Relaxed point defects in MgMnCr5Te8 (C2/m)

Each is one defect in a periodic cell, named by the atoms that it adds and removes. Nearby atoms may have rearranged, and its site needn't be the most stable one. Unless it was free, the lattice is the bulk crystal's, which may come from another functional.

One interstitial H atom (Cr15HMg3Mn3Te24, net moment 68 μB), relaxed in r2SCAN with the lattice free:
46
Lattice="0.0009 -8.1703 -0.0004 7.2668 12.2563 -6.4382 -7.3873 -20.4272 25.658" pbc="T T T"
H 6.687 8.152 -4.973
Te 2.507 -4.103 -1.612
Te 2.457 -0.018 -1.57
Cr 0.276 -4.104 0.029
Cr 3.708 -2.049 -0.042
Cr 3.708 2.013 -0.042
Te 1.392 -6.163 1.541
Te 1.392 -2.044 1.542
Te 4.871 -0.018 1.535
Te 4.822 4.067 1.56
Mn 0.057 -4.104 3.067
Cr 3.664 -2.053 3.173
Cr 3.663 2.017 3.174
Te -1.249 -10.294 4.746
Te -1.25 -6.084 4.746
Te 2.445 -4.104 4.771
Te 2.488 -0.018 4.768
Mg -0.03 -8.189 6.309
Cr -0.002 -4.104 6.322
Te 1.215 -6.106 7.906
Te 1.215 -2.101 7.906
Mn -0.013 -4.104 9.569
Te -1.302 -14.273 11.247
Te -1.302 -10.276 11.247
Cr -3.68 -14.326 12.818
Cr -0.117 -12.274 12.816
Cr -3.68 -10.223 12.818
Mg -0.115 -8.189 12.831
Te -2.544 -12.275 14.418
Te 1.072 -10.296 14.395
Te 1.072 -6.082 14.395
Te -2.563 -16.36 14.459
Cr -3.72 -18.41 16.04
Cr -3.721 -14.309 16.041
Mn -0.167 -12.274 16.073
Te -4.932 -20.445 17.603
Te -4.924 -16.36 17.64
Te -1.383 -14.219 17.792
Te -1.383 -10.33 17.792
Cr -3.837 -18.414 19.245
Mg -0.168 -16.36 19.245
Cr -3.837 -14.306 19.246
Te -2.67 -16.36 20.837
Te -2.974 -20.445 20.892
Cr -3.857 -22.473 22.456
Cr -3.858 -18.417 22.456
